Relaxed structures: amorphous Ge32Te53Se15

A learned potential made each cell by melting and quenching, and DFT then relaxed it at 0 K.

A cell of the glass, with its volume free (32 Ge, 15 Se and 53 Te atoms), relaxed in r2SCAN+rVV10:
100
Lattice="14.8484 0 0 0 14.8484 0 0 0 14.8484" pbc="T T T"
Te 8.632 10.714 0.108
Se 0.125 14.562 0.13
Te 8.344 13.718 0.266
Se 3.635 6.385 0.481
Te 14.503 3.619 0.951
Te 0.307 7.678 1.116
Ge 4.615 8.471 1.062
Ge 10.97 10.385 1.245
Ge 7.104 3.754 1.523
Te 1.183 10.367 1.539
Te 2.746 13.568 1.472
Ge 11.021 7.955 1.611
Te 7.125 8.12 1.753
Te 4.588 2.753 2.029
Ge 14.171 0.944 2.109
Te 11.526 0.459 2.157
Te 10.569 4.435 2.548
Te 5.387 13.149 2.489
Ge 8.4 11.927 2.888
Te 13.166 7.547 3.034
Te 3.428 9.677 3.022
Se 10.809 11.646 3.235
Ge 5.723 0.754 3.336
Ge 14.844 4.097 3.506
Te 6.465 5.975 3.534
Te 8.273 1.484 3.586
Ge 9.039 5.834 4.15
Te 9.918 8.263 4.097
Te 13.998 13.195 4.093
Ge 12.5 4.217 4.392
Te 1.576 5.996 4.444
Te 1.152 2.11 4.755
Te 1.664 12.564 5.137
Te 11.748 1.837 5.25
Ge 14.012 0.592 5.433
Te 6.776 9.896 5.383
Te 8.822 13.42 5.417
Se 14.558 9.352 5.526
Te 4.629 0.917 5.707
Te 5.35 3.575 5.802
Ge 7.822 2.768 5.894
Ge 14.793 7.064 6.235
Te 4.883 11.631 6.426
Te 12.489 5.798 6.484
Te 9.128 4.927 6.568
Te 4.064 7.627 6.667
Ge 8.626 11.135 6.823
Ge 1.093 10.709 6.923
Ge 6.83 14.323 7.249
Te 10.405 9.266 7.462
Se 14.762 0.358 7.666
Ge 3.347 9.927 7.722
Se 8.255 1.477 7.798
Se 2.552 4.005 7.838
Se 11.29 13.505 7.761
Ge 2.775 6.295 8.476
Se 0.587 7.215 8.566
Ge 13.429 13.569 8.791
Se 6.864 7.972 8.888
Se 11.794 2.438 8.986
Te 2.702 13.903 8.967
Te 7.654 12.112 9.107
Te 14.209 3.188 9.21
Te 14.779 11.361 9.185
Te 4.827 0.786 9.369
Ge 9.171 8.09 9.518
Te 6.462 4.034 9.572
Ge 3.902 3.253 9.689
Ge 10.013 13.075 9.786
Te 9.993 5.69 9.955
Te 3.668 9.925 10.328
Ge 6.061 6.411 10.509
Se 3.66 6.567 10.702
Te 12.578 6.983 10.911
Ge 3.261 12.41 11.005
Te 9.241 0.357 11.123
Ge 11.643 1.35 11.08
Ge 13.673 4.573 11.326
Te 13.375 14.225 11.307
Te 11.264 11.39 11.361
Te 9.172 9.64 11.634
Ge 2.451 3.41 11.763
Te 14.827 8.671 11.895
Se 0.979 5.26 12.169
Se 1.439 1.37 12.26
Te 5.136 13.536 12.477
Se 1.548 12.218 12.69
Te 6.949 7.033 12.902
Te 12.179 3.093 12.953
Te 4.776 3.45 13.042
Te 11.433 7.072 13.948
Te 4.916 10.125 13.916
Ge 13.501 8.679 14.042
Ge 3.455 12.301 14.111
Te 7.625 1.753 14.396
Te 10.997 14.185 14.497
Ge 4.91 1.212 14.591
Ge 5.745 5.364 14.645
Ge 1.729 1.613 14.683
Te 13.053 11.158 14.71

A cell of the glass, with its volume free (32 Ge, 15 Se and 53 Te atoms), relaxed in r2SCAN+rVV10:
100
Lattice="14.8809 0 0 0 14.8809 0 0 0 14.8809" pbc="T T T"
Se 14.689 6.957 0.193
Ge 2.804 9.526 0.24
Se 4.149 11.506 0.276
Te 1.784 2.707 0.421
Ge 10.765 10.577 0.401
Te 8.682 12.074 0.787
Te 13.003 11.98 0.881
Ge 11.746 14.339 0.962
Se 13.47 0.919 1.689
Se 9.992 2.527 1.714
Te 6.652 7.478 1.776
Se 4.778 0.355 2.009
Ge 2.48 1.043 2.317
Te 10.698 8.634 2.258
Te 1.25 13.602 2.361
Ge 3.232 11.873 2.462
Ge 9.928 13.603 2.496
Te 13.249 4.778 2.572
Te 2.113 9.53 2.786
Ge 12.07 2.512 2.875
Te 6.33 3.399 2.896
Se 7.839 14.569 3.082
Te 2.289 5.019 3.211
Te 13.234 8.936 3.276
Ge 8.449 1.962 3.441
Ge 7.372 5.729 3.569
Ge 13.36 11.599 3.596
Ge 8.948 10.157 3.809
Se 9.744 5.568 3.942
Te 5.024 12.559 4.255
Te 2.494 2.537 4.454
Te 10.775 12.128 4.515
Te 6.23 10.253 5.046
Te 11.738 1.397 5.212
Te 0.989 6.189 5.378
Se 5.987 6.413 5.396
Ge 13.648 4.587 5.673
Te 14.64 14.612 5.7
Te 9.149 2.292 5.913
Ge 10.02 6.584 6.091
Se 3.46 0.148 6.185
Te 9.05 8.963 6.236
Te 1.673 11.27 6.159
Te 5.882 2.508 6.429
Te 12.508 6.81 6.718
Ge 1.411 1.274 7.236
Ge 6.466 4.967 7.225
Te 7.098 13.505 7.301
Ge 2.947 13.145 7.508
Ge 2.657 9.089 7.553
Te 13.706 10.858 7.586
Te 5.344 9.752 7.839
Ge 13.94 13.625 7.947
Te 13.685 3.094 8.124
Te 2.955 3.57 8.146
Te 8.881 5.346 8.134
Ge 6.344 0.835 8.459
Ge 5.105 12.306 8.489
Se 11.227 10.598 8.55
Te 4.643 5.865 8.84
Te 11.699 14.551 8.879
Te 0.758 6.875 8.951
Ge 0.709 4.29 9.347
Te 1.264 14.21 9.323
Te 8.421 1.707 9.776
Se 4.583 0.435 9.926
Te 2.259 10.479 9.897
Te 8.407 8.426 10.079
Ge 14.557 10.182 10.128
Ge 11.384 12.299 10.17
Te 11.593 7.468 10.44
Ge 14.126 7.806 10.856
Te 5.138 12.679 11.063
Se 9.212 12.422 11.15
Te 10.83 3.331 11.697
Te 4.826 9.869 11.739
Te 13.548 12.073 11.659
Ge 7.01 2.058 11.914
Te 4.921 3.603 11.853
Te 0.599 4.037 11.947
Ge 8.991 10.167 11.909
Te 14.241 1.541 12.025
Te 8.083 6.292 12.065
Te 2.801 6.85 12.063
Ge 10.73 5.876 12.328
Ge 0.521 7.768 13.009
Se 10.96 9.468 13.15
Te 11.082 14.758 13.403
Te 2.537 0.77 13.489
Te 6.868 14.813 13.486
Te 8.49 3.499 13.56
Se 1.023 10.044 13.626
Te 7.006 9.986 13.619
Ge 12.35 2.294 13.777
Ge 4.879 1.104 14.615
Te 5.561 3.75 14.579
Te 3.951 7.202 14.579
Ge 8.53 7.761 14.597
Ge 13.376 4.85 14.714
Se 11.11 5.96 14.651

A cell of the glass, with its volume free (32 Ge, 15 Se and 53 Te atoms), relaxed in r2SCAN+rVV10:
100
Lattice="14.8204 0 0 0 14.8204 0 0 0 14.8204" pbc="T T T"
Te 5.746 4 0.053
Te 1.007 4.287 0.353
Ge 2.356 1.87 0.535
Te 9.652 2.055 0.589
Te 9.089 6.436 1.078
Te 1.164 8.66 1.103
Te 9.488 12.913 1.06
Te 14.705 0.919 1.232
Te 7.037 2.027 1.462
Te 5.183 8.149 1.476
Te 7.727 10.679 1.525
Ge 6.518 5.943 1.648
Ge 13.606 9.559 1.651
Se 2.519 13.404 1.783
Ge 4.397 11.728 1.97
Te 13.796 12.078 2.231
Ge 9.686 8.883 2.436
Ge 11.364 12.776 2.899
Te 3.023 2.461 3.22
Te 5.949 13.665 3.274
Te 11.884 0.552 3.395
Se 14.014 3.695 3.545
Ge 3.555 14.679 3.456
Te 10.502 5.061 3.601
Se 12.956 8.238 3.555
Te 2.329 6.23 4.011
Te 6.202 4.923 4.056
Te 3.207 10.292 4.14
Ge 4.708 7.726 4.262
Te 8.087 8.492 4.623
Ge 14.762 14.37 4.629
Ge 0.673 2.09 4.651
Te 10.467 11.458 4.926
Ge 8.426 5.953 4.97
Ge 12.6 4.577 5.235
Te 8.127 1.526 5.32
Ge 12.442 9.78 5.317
Te 2.618 14.239 5.884
Ge 11.779 0.75 5.992
Te 14.668 10.866 6.12
Ge 3.887 11.887 6.079
Te 6.407 12.632 6.168
Ge 1.377 5.573 6.325
Se 13.804 6.178 6.603
Se 11.497 3.055 6.733
Te 9.535 14.556 6.873
Se 13.763 14.74 6.913
Te 1.289 3.048 7.022
Se 5.066 3.485 7.038
Te 4.642 7.804 7.301
Te 11.443 8.289 7.264
Ge 7.332 2.866 7.391
Te 8.437 5.405 7.62
Te 9.065 9.756 7.684
Ge 5.742 5.571 8.069
Te 3.065 11.015 8.383
Te 2.377 6.757 8.478
Ge 13.839 11.143 8.58
Te 7.064 12.13 8.962
Te 11.484 12.265 9.005
Ge 13.167 3.939 9.059
Se 3.902 14.79 9.256
Te 7.717 1.479 9.571
Te 12.151 1.365 9.81
Te 13.754 8.797 9.814
Ge 4.654 12.578 9.838
Te 0.474 12.924 9.875
Se 11.021 4.552 10.281
Ge 9.225 9.737 10.303
Ge 5.339 5.447 10.528
Se 6.939 8.986 10.629
Ge 12.913 13.8 10.572
Ge 5.299 1.343 10.654
Te 3.758 3.417 10.836
Se 10.321 7.668 10.845
Te 0.066 5.003 11.106
Se 7.541 4.991 11.367
Te 1.109 9.488 11.542
Te 4.311 7.592 11.57
Ge 8.155 7.241 11.747
Ge 11.229 2.754 11.812
Te 1.14 1.017 12.172
Te 9.756 11.489 12.153
Te 3.453 12.408 12.153
Ge 13.881 11.176 12.538
Te 8.968 1.833 12.702
Te 7.337 13.238 12.701
Ge 14.792 3.238 12.974
Te 13.212 6.851 13.03
Te 5.568 0.739 13.13
Te 12.167 13.761 13.119
Ge 7.089 10.562 13.43
Te 2.814 5.964 13.528
Ge 0.809 7.708 13.516
Te 4.274 10.213 13.615
Se 12.57 2.93 13.761
Ge 14.625 14.344 13.889
Se 8.001 8.108 13.957
Se 0.811 12.194 13.997
Te 12.205 9.346 14.271

A cell of the glass, with its volume free (32 Ge, 15 Se and 53 Te atoms), relaxed in r2SCAN+rVV10:
100
Lattice="14.7225 0 0 0 14.7225 0 0 0 14.7225" pbc="T T T"
Ge 4.427 8.72 0.12
Te 1.929 5.351 0.309
Ge 8.556 4.518 0.443
Te 12.553 7.314 0.477
Se 6.51 5.961 0.63
Te 4.55 11.333 0.901
Ge 9.773 1.093 0.991
Te 12.966 11.721 1.115
Te 8.394 9.466 1.351
Te 2.282 2.798 1.466
Te 7.471 2.386 1.839
Se 4.032 7.845 2.4
Te 13.319 1.521 2.498
Ge 1.847 6.761 2.504
Ge 7.396 7.225 2.559
Te 14.633 8.436 2.576
Ge 6.469 10.724 2.625
Ge 2.311 11.614 2.607
Te 10.278 13.548 2.651
Se 9.344 5.641 2.756
Ge 11.369 6.905 2.752
Te 2.937 14.249 2.799
Te 4.131 3.809 3.273
Te 6.711 13.086 3.555
Te 10.753 9.24 3.838
Te 13.932 12.13 3.752
Se 12.941 5.499 3.903
Ge 12.46 14.305 3.941
Ge 0.449 2.518 4.226
Se 10.287 2.467 4.238
Te 5.426 9.176 4.625
Te 2.307 5.369 4.678
Ge 8.955 12.253 4.755
Ge 3.445 11.075 5.053
Te 1.443 14.681 5.144
Ge 11.83 3.959 5.347
Te 6.832 5.126 5.263
Ge 8.233 2.872 5.483
Te 6.62 0.844 5.834
Te 12.648 8.652 5.868
Te 1.747 9.434 6.25
Se 13.729 2.923 6.272
Te 3.225 1.816 6.434
Te 12.435 14.378 6.541
Te 6.986 10.603 6.615
Te 8.867 14.178 6.629
Te 8.556 8.204 6.761
Ge 13.186 11.676 6.819
Se 4.508 12.385 6.798
Te 5.217 4.544 7.424
Te 10.745 5.165 7.421
Te 14.423 6.159 7.616
Ge 10.879 9.101 7.72
Se 10.907 11.471 7.793
Te 9.139 2.939 7.961
Ge 6.469 7.577 8.495
Ge 3.461 0.524 8.705
Ge 2.369 9.93 8.73
Te 1.499 13.522 9.009
Te 1.37 4.425 9.083
Ge 4.314 11.576 9.298
Se 3.226 7.779 9.384
Ge 6.887 3.808 9.478
Te 5.724 14.154 9.538
Ge 13.808 7.775 9.564
Te 14.233 0.645 9.675
Se 11.416 7.885 9.682
Te 6.647 10.101 9.763
Te 14.705 10.242 9.875
Te 8.201 6.125 10.027
Te 10.072 13.658 10.166
Te 12.063 3.229 10.288
Te 3.247 2.251 10.685
Ge 14.294 4.467 10.969
Te 9 1.104 11.572
Ge 0.97 1.387 11.749
Se 14.146 6.722 11.693
Ge 3.901 7.715 11.657
Te 4.618 5.239 11.786
Te 3.481 11.608 12.005
Ge 4.164 14.324 11.985
Ge 0.852 12.418 12.291
Ge 11.414 1.947 12.538
Te 6.092 9.076 12.472
Te 11.979 10.434 12.475
Ge 10.755 12.714 12.495
Ge 7.015 6.115 12.614
Te 9.543 9.118 12.615
Se 0.159 3.28 12.939
Se 7.632 3.582 12.938
Te 10.343 6.414 13.455
Te 2.138 8.393 13.468
Se 8.656 12.261 13.57
Te 12.333 14.432 13.724
Te 1.659 14.584 13.729
Se 5.854 0.166 13.926
Ge 8.285 14.583 13.967
Ge 5.701 2.706 14.414
Te 11.185 3.567 14.596
Te 0.699 11.031 14.715

A cell of the glass, with its volume free (32 Ge, 15 Se and 53 Te atoms), relaxed in r2SCAN+rVV10:
100
Lattice="14.9187 0 0 0 14.9187 0 0 0 14.9187" pbc="T T T"
Se 12.941 6.112 0.406
Ge 7.693 6.646 0.518
Te 8.633 4.25 0.61
Se 1.346 11.811 0.622
Se 2.643 0.328 0.716
Te 2.963 8.788 0.693
Ge 4.034 6.358 0.904
Ge 8.853 8.722 0.946
Se 7.091 10.367 1.144
Ge 12.13 8.213 1.184
Te 10.089 0.908 1.452
Se 5.948 1.275 1.496
Ge 8.869 13.559 1.457
Te 2.839 4.225 1.841
Te 4.637 12.305 2.3
Ge 6.552 14.055 2.302
Te 14.044 14.643 2.336
Te 13.973 9.718 2.408
Ge 1.928 13.536 2.406
Te 6.072 6.586 2.564
Te 1.139 8.05 2.744
Te 11.735 3.878 2.892
Te 14.491 4.069 2.918
Te 10.27 8.051 3.019
Ge 5.428 9.579 2.992
Ge 7.622 2.142 3.114
Te 10.081 11.907 3.119
Ge 14.866 1.666 3.94
Te 2.449 1.279 4.557
Ge 12.947 14.124 4.651
Te 7.326 14.779 4.675
Te 5.598 3.231 4.889
Te 10.315 13.953 4.925
Te 6.963 10.089 5.182
Te 1.548 11.795 5.213
Te 11.204 4.718 5.426
Te 12.459 10.097 5.611
Se 13.482 1.236 5.813
Te 8.344 6.505 5.805
Te 3.971 6.611 5.812
Ge 13.975 12.194 5.863
Ge 2.322 14.119 6.199
Ge 6.206 7.901 6.331
Te 9.603 2.572 6.391
Ge 7.426 4.146 6.433
Te 0.786 4.414 6.507
Se 4.643 13.87 6.523
Te 2.54 8.668 6.954
Ge 4.986 1.261 7.53
Te 13.644 5.761 7.798
Te 10.796 10.818 7.762
Te 7.633 0.579 8.084
Te 13.695 12.956 8.35
Te 1.019 14.667 8.38
Se 6.375 4.293 8.614
Te 2.152 3.456 8.685
Te 6.313 8.3 8.893
Te 10.793 8.463 9.161
Ge 3.926 9.212 9.188
Te 3.2 11.736 9.184
Te 14.739 9.484 9.383
Te 10.122 4.156 9.487
Ge 7.795 2.685 9.628
Ge 0.051 6.848 9.775
Te 2.525 5.9 9.958
Te 10.486 0.185 10.335
Te 4.353 0.614 10.257
Te 14.206 2.606 10.301
Te 7.4 12.451 10.383
Ge 4.896 13.065 10.761
Ge 11.662 2.403 10.946
Ge 12.588 9.251 11.195
Te 9.106 5.979 11.335
Ge 12.73 13.887 11.32
Se 13.226 6.336 11.406
Se 3.109 8.613 11.39
Ge 1.46 10.501 11.36
Se 11.498 11.708 11.537
Te 7.172 10.047 11.791
Te 7.157 2.248 12.104
Te 0.799 13.796 12.087
Ge 0.458 1.497 12.42
Te 2.887 2.482 12.675
Ge 8.965 3.938 12.969
Se 11.221 3.163 13.181
Se 6.618 7.169 13.351
Te 4.872 12.818 13.438
Ge 10.044 0.477 13.537
Se 1.477 6.109 13.53
Ge 14.229 7.002 13.511
Te 14.528 9.563 13.517
Te 4.889 5.306 13.576
Se 12.433 14.611 13.698
Ge 5.448 10.085 13.873
Te 8.967 12.72 13.936
Te 10.723 9.115 14.05
Ge 11.636 12.027 14.059
Ge 2.344 13.447 14.176
Ge 1.556 3.909 14.452
Te 14.333 2.46 14.662

A cell of the glass, with its volume free (32 Ge, 15 Se and 53 Te atoms), relaxed in r2SCAN+rVV10:
100
Lattice="14.7906 0 0 0 14.7906 0 0 0 14.7906" pbc="T T T"
Te 3.523 0.656 0.434
Te 8.626 3.603 0.486
Te 1.541 5.039 0.538
Te 13.351 7.624 0.492
Te 8.569 11.866 0.78
Te 12.187 3.471 0.868
Se 13.896 11.065 1.095
Ge 3.754 12.654 1.116
Ge 14.089 13.458 1.428
Ge 13.904 5.296 1.528
Se 2.852 9.58 1.635
Te 7.413 0.885 1.758
Se 5.028 4.195 1.86
Te 10.521 8.084 1.987
Ge 4.93 1.846 2.224
Se 12.052 14.469 2.31
Ge 0.95 10.826 2.621
Ge 2.8 4.036 2.813
Ge 10.545 11.863 3.042
Te 1.15 13.397 3.282
Se 5.73 7.431 3.378
Ge 11.689 3.581 3.466
Se 0.195 1.768 3.569
Ge 4.266 9.341 3.585
Te 5.973 11.331 3.571
Te 9.197 4.404 3.77
Ge 12.713 1.34 4.021
Te 13.294 5.57 4.005
Te 8.938 1.266 4.058
Te 9.21 9.531 4.068
Se 3.455 2.05 4.223
Te 0.238 9.24 4.549
Te 2.364 5.906 4.668
Te 8.89 13.217 4.748
Te 12.546 11.728 5.157
Ge 4.839 6.281 5.299
Te 6.033 3.852 5.522
Ge 2.618 9.53 5.493
Ge 1.201 2.9 5.672
Se 5.532 14.58 5.69
Ge 5.153 12.232 5.839
Ge 11.127 9.694 5.943
Se 2.786 11.889 5.961
Ge 8.607 4.273 6.429
Te 12.534 0.622 6.459
Se 12.508 7.847 6.519
Te 8.508 6.909 6.846
Ge 10.813 13.254 6.791
Te 1.582 0.336 7.007
Te 11.523 3.966 7.177
Te 14.26 4.672 7.18
Ge 4.216 0.596 7.503
Te 5.236 7.652 7.558
Se 6.558 11.338 7.557
Ge 10.947 6.496 7.79
Te 2.488 8.296 7.834
Ge 4.915 3.001 7.852
Te 8.425 0.392 8.08
Te 14.216 11.84 8.065
Te 10.011 10.348 8.203
Te 2.739 4.345 8.349
Ge 3.157 10.777 9.02
Ge 6.844 13.259 8.978
Ge 12.366 10.548 9.389
Se 6.487 3.363 9.523
Se 4.658 14.111 9.492
Te 1.311 0.348 9.751
Te 14.017 4.065 10.063
Te 13.662 8.375 10.139
Te 12.213 0.125 10.221
Ge 1.548 2.906 10.224
Ge 5.555 5.594 10.27
Te 7.943 6.962 10.342
Te 11.238 6.999 10.339
Ge 9.684 0.812 10.359
Te 0.875 11.103 10.444
Te 4.874 9.62 10.75
Te 7.801 12.024 11.039
Te 9.752 3.23 11.291
Te 11.722 11.852 11.587
Ge 8.648 14.251 12.12
Te 3.415 7.813 12.186
Te 2.824 2.51 12.443
Ge 12.458 0.765 12.827
Te 13.536 3.25 12.817
Ge 7.716 2.908 12.936
Ge 7.935 6.616 12.916
Te 6.479 0.611 12.987
Te 5.91 4.887 12.976
Te 0.143 6.767 13.122
Te 11.513 9.484 13.133
Te 3.002 12.167 13.247
Te 1.548 9.555 13.383
Te 14.645 14.241 13.699
Se 9.828 5.521 13.872
Se 7.332 8.575 14.15
Te 10.389 14.184 14.094
Te 5.679 11.911 14.2
Ge 0.907 2.25 14.362
Ge 9.451 9.521 14.783
